Relaxed structures: FeAg3F7

The amount of Br in FeAg3F7 was varied, by putting it in place of one F atom (2-fold site) in cells of 44, 22 and 11 atoms. In each cell the atoms and the lattice relaxed.

FeAg3F7 (Cmmm), spin-polarized, not the ground state, relaxed in PBEsol:
{"group": "Cmmm", "cell": {"a": 7.442, "b": 10.622, "c": 3.881}, "sites": [["Ag", "2a", 0, 0, 0], ["Ag", "4f", 0.25, 0.25, 0.5], ["F", "2c", 0, 0.5, 0.5], ["F", "4j", 0, 0.139, 0.5], ["F", "8p", 0.1825, 0.3746, 0], ["Fe", "2b", 0, 0.5, 0]]}

FeAg3F7 (Cmmm), spin-polarized, not the ground state, relaxed in HSE06:
{"group": "Cmmm", "cell": {"a": 7.585, "b": 10.862, "c": 3.921}, "sites": [["Ag", "2a", 0, 0, 0], ["Ag", "4f", 0.25, 0.25, 0.5], ["F", "2c", 0, 0.5, 0.5], ["F", "4j", 0, 0.1547, 0.5], ["F", "8p", 0.1818, 0.377, 0], ["Fe", "2b", 0, 0.5, 0]]}

Br substituting for F (2-fold site) in FeAg3F7 (Cmmm), 3.57% Br, spin-polarized, not the ground state, relaxed in r2SCAN:
44
Lattice="0 0 8.0929 7.331 -0.0859 4.0464 -0.1258 10.7903 -4.0464" pbc="T T T"
F -0.024 9.495 -2.032
F 5.054 9.477 -0.351
F 1.215 3.971 -0.088
Ag 0.009 0.107 -0.014
Ag 3.604 5.482 -0.034
F 2.365 9.153 -0.045
F 1.318 6.633 0.058
Fe 3.607 10.568 0.226
Br 3.163 0.757 2.014
Ag 5.215 2.639 2.014
Ag 1.765 2.983 2.014
F 3.554 4.205 2.014
F 7.241 5.387 2.014
F 3.676 7.01 2.014
Ag 1.817 8.001 2.014
Ag 5.631 7.988 2.014
F 0.044 9.178 2.014
F 3.928 9.883 2.014
Fe 3.607 10.568 3.803
Ag 0.009 0.107 4.042
F 5.8 4.014 4
Fe 7.228 5.275 4.025
F 1.318 6.633 3.971
F 1.215 3.971 4.116
Ag 3.604 5.482 4.062
F 5.942 6.696 4.074
F 2.365 9.153 4.074
F 4.994 1.187 4.431
F 5.054 9.477 4.38
F 2.264 0.896 4.73
F 7.269 1.817 6.061
Ag 1.695 2.73 6.061
Ag 5.391 2.809 6.061
F 3.508 3.902 6.061
F 7.234 5.164 6.061
F 3.67 6.944 6.061
Ag 5.559 7.938 6.061
Ag 1.674 7.989 6.061
F 2.264 0.896 7.391
F 4.994 1.187 7.69
F 5.942 6.696 8.047
F 5.8 4.014 8.121
Fe 7.228 5.275 8.096
F 7.168 1.63 10.107

Br substituting for F (2-fold site) in FeAg3F7 (Cmmm), 3.57% Br, spin-polarized, not the ground state, relaxed in PBEsol:
44
Lattice="0 0 7.9716 7.3588 -0.0284 3.9858 -0.0411 10.8433 -3.9858" pbc="T T T"
F 2.466 9.373 -0.31
F 5.053 9.587 -0.324
F 1.302 4.062 -0.085
F 1.36 6.752 0.01
Fe 3.656 10.656 0.189
Br 3.548 1.081 1.984
F 0.063 1.633 1.984
Ag 5.426 2.894 1.984
Ag 1.778 2.996 1.984
F 3.603 4.298 1.984
F 0.021 5.334 1.984
F 7.29 5.472 1.984
F 3.713 6.991 1.984
Ag 1.845 8.068 1.984
Ag 5.595 8.063 1.984
F 0.116 9.361 1.984
F 7.279 9.427 1.984
F 3.735 9.792 1.984
Fe 3.656 10.656 3.779
Ag 7.349 0.049 3.974
F 5.935 4.093 3.98
Fe 7.33 5.407 3.973
Ag 3.663 5.492 4.023
F 1.36 6.752 3.958
F 6.006 6.787 4.012
F 1.302 4.062 4.053
F 2.466 9.373 4.278
F 5.053 9.587 4.292
F 2.282 0.887 4.615
F 4.911 1.094 4.595
Ag 1.751 2.752 5.97
Ag 5.574 2.84 5.97
F 3.624 3.915 5.97
F 3.712 6.825 5.97
Ag 1.695 7.973 5.97
Ag 5.623 8.041 5.97
F 2.282 0.887 7.325
F 4.911 1.094 7.345
Ag 3.663 5.492 7.917
F 6.006 6.787 7.927
Ag 7.349 0.049 7.966
F 5.935 4.093 7.959
Fe 7.33 5.407 7.966
F 7.217 1.597 9.956

Br substituting for F (2-fold site) in FeAg3F7 (Cmmm), 7.14% Br, spin-polarized, not the ground state, relaxed in r2SCAN:
22
Lattice="-7.4514 -0.0134 -0.0133 3.7301 -5.1536 4.1624 3.7633 5.2837 4.3016" pbc="T T T"
F -0.223 -1.385 1.613
Ag -1.995 -2.433 2.002
Ag 1.695 -2.53 2.12
Br -4.708 0.024 2.161
Ag -1.988 2.498 2.218
F -0.241 1.47 2.766
F -0.841 -3.462 3.631
F -1.989 -0.776 3.877
F -2.836 1.751 4.233
Ag 0.116 0.042 4.38
F 1.049 3.71 4.379
F 1.592 -4.11 4.474
Fe 3.871 0.048 4.549
F 3.252 -1.718 4.859
F 2.201 0.748 5.076
Ag 5.364 -2.562 6.047
F -0.027 -1.479 6.042
F 4.639 0.157 6.379
F 0.019 1.676 6.615
F 2.268 -0.747 7.745
Ag 0.023 0.047 8.234
Fe 3.846 0.176 8.181

Br substituting for F (2-fold site) in FeAg3F7 (Cmmm), 7.14% Br, spin-polarized, not the ground state, relaxed in PBEsol (doubtful: the result may have an error that comes from the set-up or the analysis):
22
Lattice="-7.3041 -0.32 -0.233 3.5668 -5.1371 4.3196 4.0324 5.5559 4.4332" pbc="T T T"
F -0.308 -1.564 1.468
Ag -5.239 2.344 1.896
Ag -2.235 -2.583 2.041
Br -4.324 -0.729 2.135
Ag -1.528 2.487 2.167
F 0.273 1.434 2.709
F -1.212 4.544 3.67
F -2.658 1.59 3.849
F 1.398 3.962 3.92
F -1.718 -0.806 4.049
F -1.182 -3.65 4.098
Ag 0.34 0.016 4.422
F 1.365 -4.279 4.669
Fe 3.962 0.301 4.714
F 2.285 1.074 4.981
F 3.36 -1.362 5.275
F 0.205 -1.562 6.025
Ag 5.624 2.991 6.395
F 4.496 0.892 6.546
F 0.087 1.433 6.739
Ag 0.105 -0.112 8.282
Fe 3.915 0.371 8.379

Br substituting for F (2-fold site) in FeAg3F7 (Cmmm), 14.3% Br, spin-polarized, not the ground state, relaxed in r2SCAN (doubtful):
{"group": "Cmmm", "cell": {"a": 6.799, "b": 10.326, "c": 5.079}, "sites": [["Ag", "2a", 0, 0, 0], ["Ag", "4f", 0.25, 0.25, 0.5], ["Br", "2c", 0, 0.5, 0.5], ["F", "4j", 0, 0.1315, 0.5], ["F", "8p", 0.2025, 0.3754, 0], ["Fe", "2b", 0, 0.5, 0]]}

Br substituting for F (2-fold site) in FeAg3F7 (Cmmm), 14.3% Br, spin-polarized, not the ground state, relaxed in PBEsol:
{"group": "Cmmm", "cell": {"a": 6.879, "b": 10.16, "c": 4.907}, "sites": [["Ag", "2a", 0, 0, 0], ["Ag", "4f", 0.25, 0.25, 0.5], ["Br", "2c", 0, 0.5, 0.5], ["F", "4j", 0, 0.1301, 0.5], ["F", "8p", 0.1885, 0.378, 0], ["Fe", "2b", 0, 0.5, 0]]}

Br substituting for F (2-fold site) in FeAg3F7 (Cmmm), 14.3% Br, spin-polarized, not the ground state, relaxed in HSE06:
{"group": "Cmmm", "cell": {"a": 7.053, "b": 10.45, "c": 5.182}, "sites": [["Ag", "2a", 0, 0, 0], ["Ag", "4f", 0.25, 0.25, 0.5], ["Br", "2c", 0, 0.5, 0.5], ["F", "4j", 0, 0.1466, 0.5], ["F", "8p", 0.1947, 0.3766, 0], ["Fe", "2b", 0, 0.5, 0]]}
